Relaxed structures from a DFT study of interstitial Mo in SiC (P63mc)

They can include metastable forms and reference structures, such as a clean host or a free molecule. Learned potentials proposed many of the starting structures, and made any amorphous part.

A periodic cell (C48MoSi48, charge -2), relaxed in HSE06:
97
Lattice="0 0 10.0772 9.2335 5.3309 0 0 10.6619 0" pbc="T T T"
Si 4.631 2.72 0.014
Si 1.51 7.98 0.006
Si 4.616 7.991 0.01
Si 7.748 7.981 0.013
Si 3.074 10.665 0.009
Si 6.193 10.684 0.018
C 1.556 2.67 1.885
C 4.623 2.696 1.907
C 0.002 5.323 1.888
C 3.077 5.344 1.884
C 6.168 5.344 1.885
C 1.522 7.987 1.904
C 4.622 8.007 1.893
C 7.724 7.988 1.906
C 0.01 10.655 1.883
C 3.09 10.662 1.893
C 6.162 10.666 1.897
C 7.688 13.334 1.888
Si 0.026 1.766 2.522
Si 3.088 1.783 2.527
Si 1.545 4.445 2.525
Si 7.699 4.447 2.525
Si 4.619 4.471 2.523
Si 3.075 7.114 2.525
Si 6.166 7.115 2.527
Si 1.542 9.769 2.524
Si 4.625 9.779 2.522
Si 7.7 9.768 2.529
Si 6.153 12.447 2.53
Si 9.218 12.431 2.525
C 0.028 1.76 4.399
C 1.543 4.446 4.416
C 7.698 4.446 4.416
C 4.615 4.476 4.4
C 3.079 7.111 4.414
C 6.154 7.114 4.419
C 1.54 9.775 4.415
C 4.63 9.781 4.414
C 7.692 9.771 4.422
C 3.08 12.437 4.419
C 6.151 12.441 4.421
C 9.21 12.428 4.405
Si 1.548 2.669 5.045
Si 4.622 2.701 5.006
Si 3.074 5.342 5.046
Si 6.163 5.34 5.045
Si 1.527 7.99 5.012
Si 7.728 7.983 5.005
Si 0.006 10.655 5.045
Si 9.231 10.654 5.05
Si 7.684 13.331 5.049
Si 4.604 8.026 5.069
Si 3.098 10.638 5.068
Si 6.149 10.66 5.074
C 1.562 2.663 6.929
C 4.616 2.807 6.862
C 3.066 5.354 6.935
C 6.164 5.353 6.928
C 1.415 7.927 6.874
C 7.817 7.927 6.86
C 0.013 10.642 6.934
C 9.222 10.646 6.931
C 7.673 13.327 6.932
C 4.622 7.982 6.953
C 3.066 10.675 6.951
C 6.169 10.671 6.965
Si 2.886 8.777 7.44
Si 0.039 3.547 7.542
Si 6.168 3.593 7.543
Si 6.38 8.744 7.534
Si 4.605 11.811 7.528
Si 3.073 3.584 7.556
Si 1.51 6.199 7.56
Si 4.631 6.23 7.581
Si 7.717 6.201 7.553
Si 1.554 11.557 7.582
Si 7.697 11.551 7.572
Si 9.201 14.203 7.561
Mo 4.621 9.779 8.382
C 0.039 3.547 9.448
C 6.169 3.591 9.448
C 1.546 0.9 9.463
C 3.095 3.587 9.452
C 1.53 6.213 9.456
C 4.63 6.22 9.463
C 7.731 6.217 9.451
C 2.959 8.816 9.463
C 6.297 8.835 9.487
C 7.722 11.567 9.461
C 4.645 11.698 9.485
C 9.223 14.212 9.456
Si 1.571 2.675 10.072
Si 0.007 5.318 10.074
Si 3.078 5.351 10.072
Si 6.179 5.355 10.072
Si 0.017 10.652 10.072
Si 7.687 13.34 10.074

A periodic cell (C48MoSi48, charge +4, net moment 2 μB), relaxed in HSE06:
97
Lattice="0 0 10.0772 9.2335 5.3309 0 0 10.6619 0" pbc="T T T"
C 4.731 2.732 1.831
C 1.538 7.875 1.839
C 7.589 8.056 1.839
C 0.023 0.013 1.911
C 1.53 2.66 1.894
C 3.086 5.312 1.887
C 6.173 5.345 1.888
C 4.595 7.998 1.886
C 9.225 10.641 1.886
C 3.07 10.656 1.894
C 6.144 10.679 1.886
C 7.716 13.335 1.888
Si 3.241 1.871 2.15
Si 9.042 7.201 2.358
Si 1.524 9.561 2.357
Si 7.676 4.432 2.538
Si 1.539 4.471 2.531
Si 4.637 4.48 2.522
Si 3.096 7.072 2.522
Si 6.111 7.108 2.521
Si 4.642 9.758 2.532
Si 7.672 9.807 2.522
Si 6.198 12.437 2.522
Si 9.211 12.4 2.522
Mo 1.615 0.933 3.479
C 4.609 4.44 4.407
C 7.663 4.424 4.419
C 1.533 4.477 4.415
C 3.078 7.11 4.41
C 6.153 7.1 4.409
C 9.201 7.108 4.441
C 1.523 9.746 4.441
C 4.644 9.75 4.415
C 7.696 9.773 4.41
C 6.15 12.433 4.407
C 9.226 12.441 4.409
C 3.093 1.786 4.513
Si 4.67 2.696 5.073
Si 3.088 5.342 5.051
Si 6.139 5.334 5.052
Si 9.119 5.265 5.141
Si 1.535 7.941 5.06
Si 4.62 7.972 5.052
Si 7.645 8.02 5.059
Si 6.171 10.665 5.051
Si 9.214 10.676 5.052
Si 7.689 13.31 5.052
Si 1.512 2.81 5.153
Si 3.19 10.566 5.153
C 4.619 2.666 6.941
C 3.081 5.328 6.927
C 6.154 5.334 6.928
C 1.537 7.992 6.932
C 4.613 7.99 6.927
C 7.691 7.996 6.931
C 6.155 10.665 6.927
C 9.227 10.661 6.928
C 7.697 13.323 6.928
C 1.534 2.674 6.974
C 9.227 5.326 6.967
C 3.083 10.652 6.974
Si 1.536 0.886 7.561
Si 3.094 3.569 7.571
Si 6.174 3.564 7.552
Si 1.538 6.202 7.552
Si 4.617 6.217 7.565
Si 7.675 6.226 7.572
Si 3.081 8.854 7.572
Si 6.141 8.891 7.552
Si 9.209 8.902 7.572
Si 4.639 11.555 7.571
Si 7.694 11.551 7.565
Si 9.23 14.194 7.572
C 1.539 0.888 9.446
C 6.186 3.571 9.435
C 1.539 6.194 9.438
C 6.134 8.897 9.438
C 3.084 3.552 9.461
C 4.619 6.217 9.457
C 7.696 6.226 9.463
C 0.007 8.882 9.463
C 3.074 8.873 9.46
C 9.221 8.886 9.46
C 4.618 11.556 9.461
C 7.694 11.552 9.457
Si 0.003 0.001 10.039
Si 1.528 2.666 10.017
Si 4.66 2.69 9.997
Si 1.537 7.956 10.022
Si 7.659 8.014 10.022
Si 3.074 10.652 10.017
Si 3.082 5.332 10.071
Si 6.156 5.337 10.073
Si 4.615 7.989 10.072
Si 6.159 10.665 10.071
Si 9.227 10.664 10.072
Si 7.7 13.324 10.073

A periodic cell (C48MoSi48, charge +2, net moment 2 μB), relaxed in HSE06:
97
Lattice="0 0 10.0772 9.2335 5.3309 0 0 10.6619 0" pbc="T T T"
C 4.723 2.728 1.832
C 1.533 7.852 1.832
C 7.565 8.065 1.833
C 0.005 0.004 1.916
C 1.522 2.686 1.901
C 3.085 5.306 1.89
C 6.169 5.344 1.891
C 4.592 7.99 1.89
C 3.088 10.638 1.9
C 9.216 10.645 1.89
C 6.138 10.681 1.89
C 7.713 13.334 1.891
Si 3.273 1.889 2.401
Si 9.022 7.261 2.422
Si 1.567 9.515 2.424
Si 7.686 4.439 2.536
Si 1.529 4.462 2.536
Si 4.639 4.473 2.526
Si 3.093 7.06 2.527
Si 6.105 7.106 2.526
Si 4.629 9.756 2.537
Si 7.66 9.812 2.527
Si 6.194 12.444 2.526
Si 9.207 12.398 2.526
Mo 1.556 0.899 3.33
C 4.62 4.442 4.415
C 7.677 4.433 4.421
C 1.538 4.47 4.422
C 3.076 7.098 4.417
C 6.147 7.109 4.415
C 9.171 7.145 4.449
C 1.54 9.702 4.449
C 4.64 9.759 4.422
C 7.685 9.778 4.416
C 6.157 12.443 4.415
C 9.23 12.432 4.415
C 3.126 1.805 4.456
Si 3.09 5.334 5.049
Si 6.149 5.338 5.049
Si 4.612 7.981 5.049
Si 6.164 10.672 5.049
Si 9.218 10.666 5.049
Si 7.697 13.319 5.049
Si 4.649 2.685 5.064
Si 1.528 2.758 5.111
Si 9.168 5.294 5.098
Si 1.537 7.955 5.061
Si 7.657 8.016 5.061
Si 3.153 10.607 5.112
C 4.625 2.671 6.941
C 3.082 5.325 6.929
C 6.157 5.336 6.93
C 1.538 7.983 6.94
C 4.61 7.992 6.929
C 7.683 8.002 6.939
C 6.153 10.669 6.929
C 9.226 10.658 6.929
C 7.7 13.326 6.93
C 1.535 2.669 6.958
C 9.232 5.33 6.952
C 3.079 10.657 6.958
Si 1.537 0.887 7.569
Si 3.089 3.56 7.569
Si 6.17 3.562 7.556
Si 1.539 6.201 7.555
Si 4.617 6.218 7.564
Si 7.686 6.226 7.568
Si 0.001 8.874 7.568
Si 3.077 8.867 7.57
Si 6.139 8.894 7.555
Si 9.218 8.893 7.57
Si 4.628 11.557 7.569
Si 7.694 11.552 7.564
C 6.178 3.567 9.441
C 1.538 6.191 9.441
C 6.131 8.899 9.44
C 1.541 0.89 9.462
C 3.081 3.551 9.46
C 4.617 6.218 9.458
C 7.697 6.224 9.463
C 0.005 8.885 9.463
C 3.072 8.88 9.461
C 9.226 8.883 9.461
C 4.616 11.555 9.46
C 7.694 11.552 9.458
Si 4.645 2.683 10.024
Si 1.536 7.959 10.025
Si 7.66 8.014 10.025
Si 0.006 0.004 10.075
Si 1.536 2.665 10.064
Si 3.081 5.325 10.076
Si 6.157 5.336 10.076
Si 4.609 7.992 10.076
Si 3.075 10.66 10.064
Si 6.152 10.668 10.076
Si 9.226 10.658 10.076
Si 7.699 13.327 10.076

A periodic cell (C48MoSi48, charge +3, net moment 3 μB), relaxed in HSE06:
97
Lattice="0 0 10.0772 9.2335 5.3309 0 0 10.6619 0" pbc="T T T"
C 1.545 7.847 1.82
C 7.578 8.06 1.82
C 4.747 13.391 1.819
C 1.546 2.654 1.903
C 3.095 5.3 1.881
C 6.18 5.343 1.88
C 4.598 7.992 1.88
C 9.23 10.631 1.88
C 0.011 10.657 1.903
C 3.081 10.657 1.903
C 6.148 10.675 1.88
C 7.727 13.325 1.88
Si 9.026 7.223 2.37
Si 1.544 9.519 2.371
Si 3.299 12.555 2.372
Si 1.545 4.454 2.529
Si 4.651 4.474 2.515
Si 3.104 7.057 2.515
Si 6.113 7.105 2.515
Si 4.64 9.756 2.529
Si 7.673 9.805 2.515
Si 6.209 12.436 2.515
Si 9.219 12.387 2.515
Si 7.684 15.087 2.529
Mo 1.545 11.543 3.393
C 4.626 4.439 4.403
C 1.546 4.465 4.413
C 0.004 7.096 4.404
C 3.087 7.098 4.404
C 6.157 7.1 4.404
C 9.186 7.132 4.425
C 1.546 9.704 4.425
C 4.649 9.751 4.413
C 7.699 9.771 4.404
C 6.166 12.431 4.403
C 3.138 12.463 4.428
C 7.676 15.083 4.413
Si 3.099 5.331 5.043
Si 6.151 5.332 5.043
Si 4.623 7.974 5.043
Si 6.176 10.663 5.043
Si 9.227 10.661 5.044
Si 7.703 13.305 5.043
Si 1.547 2.768 5.117
Si 1.546 7.936 5.054
Si 7.655 8.016 5.054
Si 3.18 10.601 5.117
Si 4.671 13.347 5.055
Si 9.146 15.931 5.116
C 0.002 5.32 6.921
C 3.091 5.32 6.921
C 6.164 5.33 6.921
C 1.546 7.981 6.929
C 4.618 7.987 6.921
C 7.695 7.993 6.928
C 6.163 10.662 6.921
C 4.632 13.324 6.929
C 7.708 13.318 6.92
C 1.546 2.661 6.951
C 0.006 10.654 6.951
C 3.088 10.653 6.951
Si 1.548 6.193 7.545
Si 6.147 8.888 7.545
Si 6.181 14.218 7.545
Si 3.101 3.557 7.562
Si 4.625 6.213 7.557
Si 7.688 6.22 7.562
Si 0.007 8.861 7.562
Si 3.087 8.861 7.562
Si 9.227 8.887 7.562
Si 1.548 11.544 7.559
Si 7.703 11.543 7.557
Si 4.641 11.551 7.562
C 1.548 6.185 9.429
C 6.14 8.893 9.429
C 1.548 11.544 9.449
C 6.189 14.223 9.429
C 0.004 3.543 9.454
C 3.092 3.544 9.454
C 4.626 6.213 9.45
C 7.704 6.219 9.454
C 0.015 8.876 9.454
C 3.081 8.876 9.454
C 7.704 11.544 9.45
C 4.625 11.55 9.454
Si 1.547 2.655 10.046
Si 1.547 7.949 10.01
Si 7.667 8.01 10.01
Si 0.011 10.657 10.046
Si 3.083 10.657 10.046
Si 4.659 13.341 10.009
Si 0.003 5.32 10.064
Si 3.09 5.321 10.065
Si 6.164 5.33 10.064
Si 4.619 7.987 10.064
Si 6.163 10.661 10.065
Si 7.708 13.319 10.064

A periodic cell (C48MoSi48, charge +4), relaxed in DD-RSH-CAM:
97
Lattice="0 0 10.0772 9.2335 5.3309 0 0 10.6619 0" pbc="T T T"
C 1.536 7.887 1.841
C 7.608 8.032 1.841
C 4.739 13.387 1.797
C 1.518 2.648 1.892
C 3.081 5.302 1.884
C 6.169 5.333 1.883
C 4.6 7.985 1.882
C 3.063 10.635 1.892
C 9.225 10.636 1.882
C 0.012 10.657 1.895
C 6.142 10.663 1.883
Si 3.23 12.516 1.945
C 7.713 13.322 1.884
Si 9.054 7.154 2.402
Si 1.498 9.579 2.402
Si 1.532 4.461 2.526
Si 4.632 4.463 2.51
Si 3.092 7.069 2.514
Si 6.119 7.096 2.512
Si 4.64 9.741 2.526
Si 7.677 9.789 2.514
Si 6.19 12.426 2.51
Si 9.214 12.397 2.512
Si 7.678 15.084 2.528
Mo 1.843 11.713 3.506
C 4.612 4.431 4.402
C 1.533 4.479 4.413
C 0.001 7.113 4.4
C 3.088 7.103 4.404
C 6.17 7.09 4.401
C 9.229 7.073 4.399
C 4.656 9.733 4.414
C 1.517 9.77 4.4
C 7.705 9.769 4.404
C 6.153 12.423 4.402
C 7.677 15.083 4.412
C 3.136 12.462 4.565
Si 3.093 5.337 5.047
Si 6.157 5.325 5.043
Si 1.545 7.946 5.042
Si 4.637 7.951 5.047
Si 7.664 8.01 5.041
Si 6.178 10.655 5.047
Si 9.215 10.685 5.048
Si 7.7 13.314 5.043
Si 4.716 13.374 5.109
Si 9.155 15.936 5.11
Si 1.429 2.83 5.173
Si 3.176 10.467 5.173
C -0.001 5.329 6.923
C 3.088 5.323 6.922
C 6.164 5.33 6.918
C 1.549 7.993 6.917
C 4.625 7.98 6.923
C 7.706 7.99 6.916
C 0 10.65 6.949
C 6.164 10.657 6.922
C 7.708 13.318 6.918
C 1.538 2.67 6.978
C 3.092 10.642 6.978
C 4.64 13.329 6.961
Si 1.546 6.202 7.546
Si 6.154 8.882 7.546
Si 3.101 3.568 7.568
Si 4.628 6.208 7.561
Si 7.689 6.218 7.561
Si 3.093 8.838 7.575
Si 0.007 8.863 7.562
Si 9.21 8.903 7.575
Si 1.533 11.535 7.553
Si 4.651 11.546 7.568
Si 7.7 11.548 7.561
Si 6.197 14.228 7.551
C 1.545 6.192 9.433
C 6.145 8.886 9.433
C 1.54 11.54 9.439
C 6.209 14.235 9.423
C 3.09 3.545 9.455
C 4.624 6.207 9.453
C 7.702 6.222 9.453
C 0.016 8.873 9.453
C 3.082 8.86 9.458
C 9.223 8.884 9.457
C 4.625 11.549 9.455
C 7.698 11.546 9.453
Si 1.525 2.66 10
Si 1.54 7.954 10.03
Si 7.668 8.001 10.03
Si 3.076 10.637 10
Si 0 10.651 10.043
Si 4.688 13.357 9.969
Si 3.084 5.326 10.067
Si 6.166 5.334 10.069
Si 4.625 7.979 10.068
Si 6.165 10.653 10.067
Si 9.232 10.661 10.068
Si 7.712 13.318 10.069

A periodic cell (C48MoSi48, charge +3, net moment 1 μB), relaxed in DD-RSH-CAM:
97
Lattice="0 0 10.0772 9.2335 5.3309 0 0 10.6619 0" pbc="T T T"
C 1.542 7.88 1.84
C 7.605 8.041 1.84
C 4.74 13.388 1.811
C 1.525 2.672 1.869
C 3.092 5.308 1.88
C 6.18 5.336 1.884
C 4.606 7.987 1.881
C 3.086 10.63 1.869
C 9.23 10.64 1.881
C 0.033 10.669 1.904
C 6.152 10.669 1.88
C 7.721 13.329 1.884
Si 3.236 12.52 2.066
Si 9.056 7.191 2.418
Si 1.532 9.562 2.419
Si 1.542 4.462 2.52
Si 4.641 4.467 2.515
Si 3.099 7.068 2.516
Si 6.122 7.099 2.516
Si 4.644 9.75 2.52
Si 7.68 9.796 2.516
Si 6.198 12.431 2.515
Si 9.218 12.398 2.516
Si 7.694 15.093 2.535
Mo 1.706 11.637 3.429
C 4.616 4.43 4.403
C 1.536 4.464 4.407
C 0.001 7.103 4.404
C 3.086 7.098 4.405
C 6.161 7.094 4.404
C 9.196 7.086 4.44
C 1.512 9.736 4.44
C 4.644 9.743 4.407
C 7.699 9.769 4.405
C 6.154 12.428 4.403
C 7.675 15.082 4.417
C 3.11 12.445 4.558
Si 3.091 5.33 5.04
Si 6.152 5.326 5.042
Si 1.544 7.948 5.048
Si 4.627 7.965 5.042
Si 7.665 8.008 5.048
Si 6.171 10.657 5.04
Si 9.222 10.669 5.042
Si 7.698 13.31 5.042
Si 1.504 2.782 5.135
Si 3.171 10.557 5.135
Si 4.675 13.35 5.084
Si 9.153 15.935 5.117
C 0 5.324 6.92
C 3.088 5.322 6.919
C 6.163 5.329 6.92
C 1.545 7.984 6.926
C 4.621 7.982 6.92
C 7.697 7.991 6.925
C 6.162 10.658 6.919
C 4.635 13.326 6.948
C 7.706 13.317 6.92
C 1.538 2.668 6.967
C 3.089 10.642 6.968
C 9.232 15.98 6.958
Si 1.545 6.198 7.546
Si 6.15 8.883 7.545
Si 6.187 14.222 7.548
Si 3.098 3.561 7.561
Si 4.626 6.209 7.556
Si 7.689 6.218 7.565
Si 3.088 8.847 7.565
Si 0.006 8.863 7.565
Si 9.216 8.895 7.565
Si 1.538 11.538 7.555
Si 4.643 11.546 7.561
Si 7.701 11.546 7.556
C 3.093 3.548 9.449
C 1.547 6.191 9.434
C 4.627 6.21 9.45
C 6.145 8.889 9.434
C 9.226 8.883 9.45
C 1.548 11.544 9.442
C 4.629 11.549 9.449
C 7.702 11.547 9.45
C 6.201 14.23 9.427
C 7.705 6.221 9.458
C 0.017 8.876 9.458
C 3.083 8.863 9.45
Si 1.533 2.664 10.013
Si 1.545 7.955 10.028
Si 7.671 8.005 10.028
Si 3.083 10.64 10.014
Si 4.675 13.35 9.983
Si 0.001 5.327 10.066
Si 3.089 5.325 10.065
Si 6.167 5.332 10.069
Si 4.623 7.983 10.066
Si 0.012 10.657 10.05
Si 6.166 10.658 10.065
Si 7.712 13.32 10.069

A periodic cell (C48MoSi48, charge +2), relaxed in DD-RSH-CAM:
97
Lattice="0 0 10.0772 9.2335 5.3309 0 0 10.6619 0" pbc="T T T"
Si 6.158 5.339 0.003
Si 4.613 7.991 0
Si 9.227 10.662 0
Si 7.702 13.327 0.002
C 4.732 2.732 1.833
C 0.007 0.005 1.9
C 1.534 2.694 1.864
C 3.089 5.319 1.89
C 6.171 5.345 1.894
C 1.541 7.89 1.852
C 4.603 7.994 1.89
C 7.604 8.05 1.853
C 3.103 10.642 1.863
C 6.152 10.678 1.889
C 9.225 10.651 1.891
C 7.715 13.335 1.894
Si 3.236 1.868 2.179
Si 9.054 7.2 2.441
Si 1.53 9.574 2.431
Si 7.688 4.439 2.542
Si 1.539 4.464 2.526
Si 4.636 4.477 2.528
Si 3.095 7.077 2.528
Si 6.12 7.109 2.528
Si 4.637 9.763 2.526
Si 7.676 9.804 2.528
Si 6.195 12.439 2.528
Si 9.216 12.408 2.528
Mo 1.622 11.595 3.366
C 4.611 4.438 4.414
C 7.664 4.426 4.426
C 1.528 4.46 4.413
C 3.074 7.101 4.417
C 6.148 7.105 4.417
C 4.626 9.757 4.412
C 7.685 9.775 4.417
C 6.149 12.437 4.414
C 9.227 12.435 4.417
C 9.175 7.101 4.484
C 1.5 9.729 4.484
C 3.095 1.793 4.565
Si 3.08 5.33 5.046
Si 6.141 5.334 5.049
Si 4.612 7.98 5.047
Si 6.156 10.665 5.046
Si 9.216 10.667 5.047
Si 7.689 13.315 5.049
Si 4.644 2.682 5.078
Si 1.525 2.754 5.119
Si 9.147 5.282 5.126
Si 1.535 7.962 5.061
Si 7.662 8.011 5.062
Si 3.147 10.607 5.117
C 3.078 5.326 6.927
C 6.153 5.335 6.93
C 1.535 7.984 6.94
C 4.61 7.991 6.928
C 7.681 8 6.941
C 6.152 10.665 6.927
C 9.225 10.659 6.928
C 7.697 13.324 6.93
C 1.527 2.675 6.97
C 4.625 2.67 6.951
C 9.22 5.324 6.973
C 3.08 10.649 6.969
Si 1.533 0.886 7.563
Si 3.086 3.562 7.567
Si 6.172 3.563 7.556
Si 1.536 6.202 7.556
Si 4.615 6.217 7.562
Si 7.679 6.226 7.575
Si 3.077 8.862 7.57
Si 6.139 8.891 7.557
Si 9.212 8.896 7.571
Si 4.628 11.553 7.567
Si 7.692 11.55 7.562
Si 9.232 14.2 7.575
C 6.186 3.572 9.44
C 1.539 6.197 9.446
C 6.137 8.896 9.446
C 1.539 0.889 9.451
C 3.084 3.555 9.456
C 4.619 6.218 9.458
C 7.694 6.228 9.466
C 0.007 8.881 9.466
C 3.075 8.871 9.457
C 9.22 8.89 9.457
C 4.621 11.556 9.456
C 7.694 11.553 9.458
Si 1.528 2.669 10.035
Si 4.657 2.689 10.007
Si 1.539 7.965 10.04
Si 7.667 8.012 10.041
Si 3.076 10.651 10.034
Si 0.003 0.003 10.062
Si 3.082 5.33 10.076
Si 6.157 10.667 10.075

A periodic cell (C48MoSi48, charge +1, net moment 1 μB), relaxed in DD-RSH-CAM:
97
Lattice="0 0 10.0772 9.2335 5.3309 0 0 10.6619 0" pbc="T T T"
Si 3.081 5.325 0.001
Si 6.157 5.337 0
Si 4.609 7.994 0.001
Si 6.152 10.668 0.001
Si 9.227 10.657 0.001
Si 7.7 13.326 0
C 4.723 2.728 1.838
C 1.536 7.872 1.839
C 7.585 8.057 1.839
C 1.538 2.698 1.893
C 3.086 5.316 1.891
C 6.162 5.345 1.891
C 9.206 5.316 1.894
C 4.599 7.992 1.891
C 3.105 10.646 1.893
C 9.22 10.649 1.891
C 6.147 10.677 1.891
C 7.71 13.327 1.891
Si 3.271 1.889 2.428
Si 9.034 7.219 2.439
Si 1.535 9.546 2.44
Si 7.681 4.435 2.533
Si 1.535 4.456 2.533
Si 4.636 4.475 2.528
Si 3.091 7.071 2.528
Si 6.114 7.11 2.527
Si 4.627 9.764 2.533
Si 7.669 9.804 2.527
Si 6.192 12.441 2.528
Si 9.213 12.403 2.528
Mo 1.541 0.891 3.297
C 4.623 4.446 4.417
C 7.673 4.431 4.419
C 1.536 4.464 4.419
C 3.074 7.097 4.418
C 6.145 7.113 4.418
C 4.633 9.761 4.419
C 7.683 9.777 4.418
C 6.161 12.444 4.417
C 9.232 12.429 4.418
C 3.14 1.813 4.479
C 9.162 7.144 4.473
C 1.534 9.696 4.472
Si 3.087 5.329 5.045
Si 6.149 5.34 5.044
Si 4.609 7.986 5.045
Si 6.159 10.672 5.045
Si 9.221 10.661 5.045
Si 7.699 13.318 5.044
Si 1.538 2.732 5.088
Si 4.643 2.681 5.062
Si 9.173 5.297 5.088
Si 1.537 7.964 5.06
Si 7.665 8.012 5.06
Si 3.135 10.628 5.088
C 4.63 2.673 6.944
C 3.082 5.325 6.928
C 6.157 5.337 6.928
C 1.538 7.979 6.942
C 4.609 7.994 6.928
C 7.678 8.005 6.942
C 6.152 10.669 6.928
C 9.227 10.656 6.928
C 7.7 13.326 6.928
C 1.537 2.67 6.952
C 9.23 5.329 6.951
C 3.08 10.658 6.952
Si 1.539 0.888 7.565
Si 3.087 3.557 7.566
Si 6.171 3.563 7.557
Si 1.539 6.2 7.557
Si 4.616 6.219 7.562
Si 7.686 6.227 7.565
Si 0.002 8.874 7.565
Si 3.075 8.874 7.566
Si 6.139 8.894 7.557
Si 9.222 8.888 7.566
Si 4.624 11.557 7.566
Si 7.694 11.55 7.562
C 6.178 3.567 9.443
C 1.539 6.194 9.444
C 6.133 8.898 9.444
C 1.539 0.889 9.46
C 3.083 3.552 9.459
C 4.617 6.219 9.457
C 7.694 6.224 9.458
C 0.004 8.882 9.458
C 3.074 8.881 9.459
C 9.228 8.884 9.459
C 4.618 11.556 9.459
C 7.694 11.551 9.457
Si 4.643 2.681 10.031
Si 1.537 7.965 10.033
Si 7.666 8.012 10.033
Si 0.002 0.002 10.074
Si 1.537 2.663 10.072
Si 3.074 10.662 10.073

A periodic cell (C48MoSi48), relaxed in DD-RSH-CAM:
97
Lattice="0 0 10.0772 9.2335 5.3309 0 0 10.6619 0" pbc="T T T"
Si 0.009 0.004 0.029
Si 1.539 2.656 0.029
Si 3.081 5.321 0.013
Si 6.162 5.338 0.012
Si 4.607 7.997 0.012
Si 3.07 10.665 0.03
Si 6.15 10.669 0.013
Si 9.23 10.652 0.012
Si 7.704 13.329 0.012
C 4.723 2.726 1.838
C 1.536 7.871 1.837
C 7.586 8.056 1.837
C 1.538 2.688 1.929
C 3.088 5.314 1.902
C 6.166 5.346 1.902
C 9.214 5.319 1.927
C 4.598 7.993 1.901
C 3.098 10.649 1.93
C 9.221 10.646 1.901
C 6.147 10.678 1.901
C 7.713 13.327 1.902
Si 3.288 1.898 2.511
Si 7.69 4.439 2.549
Si 4.641 4.471 2.537
Si 3.087 7.071 2.536
Si 6.116 7.114 2.536
Si 9.024 7.228 2.5
Si 1.538 9.53 2.501
Si 7.667 9.8 2.536
Si 6.192 12.445 2.537
Si 9.219 12.401 2.536
Si 1.536 4.448 2.551
Si 4.621 9.768 2.551
Mo 1.539 0.89 3.359
C 7.684 4.436 4.434
C 1.54 4.457 4.433
C 4.638 4.453 4.428
C 0.002 7.084 4.428
C 3.077 7.083 4.428
C 6.135 7.121 4.428
C 9.109 7.183 4.448
C 1.542 9.628 4.447
C 4.63 9.766 4.433
C 7.673 9.785 4.428
C 6.176 12.451 4.428
C 3.204 1.85 4.452
Si 1.541 2.693 5.064
Si 4.661 2.69 5.073
Si 3.092 5.318 5.052
Si 6.161 5.348 5.051
Si 1.54 7.947 5.068
Si 4.601 7.992 5.051
Si 7.653 8.021 5.068
Si 3.103 10.649 5.064
Si 9.222 10.649 5.051
Si 6.153 10.68 5.051
Si 7.713 13.322 5.051
Si 9.213 15.98 5.063
C 0.007 0.003 6.94
C 1.54 2.66 6.942
C 3.085 5.321 6.938
C 6.162 5.34 6.938
C 4.606 7.995 6.938
C 3.074 10.664 6.942
C 6.151 10.672 6.938
C 9.228 10.652 6.938
C 7.707 13.327 6.938
C 4.64 2.678 6.96
C 1.54 7.97 6.956
C 7.673 8.009 6.955
Si 3.086 3.55 7.57
Si 1.541 6.195 7.567
Si 4.618 6.219 7.57
Si 7.696 6.227 7.568
Si 0.009 8.88 7.568
Si 3.073 8.88 7.569
Si 6.136 8.897 7.567
Si 9.228 8.882 7.569
Si 1.542 11.55 7.568
Si 4.619 11.558 7.57
Si 7.696 11.55 7.57
Si 6.178 14.227 7.569
C 0 3.548 9.467
C 3.08 3.548 9.468
C 6.181 3.568 9.452
C 1.54 6.19 9.452
C 4.618 6.219 9.467
C 7.7 6.222 9.465
C 0.006 8.887 9.465
C 3.074 8.886 9.467
C 6.132 8.899 9.452
C 1.541 11.55 9.473
C 4.614 11.553 9.468
C 7.696 11.55 9.467
Si 4.643 2.68 10.044
Si 1.538 7.965 10.042
Si 7.667 8.011 10.043
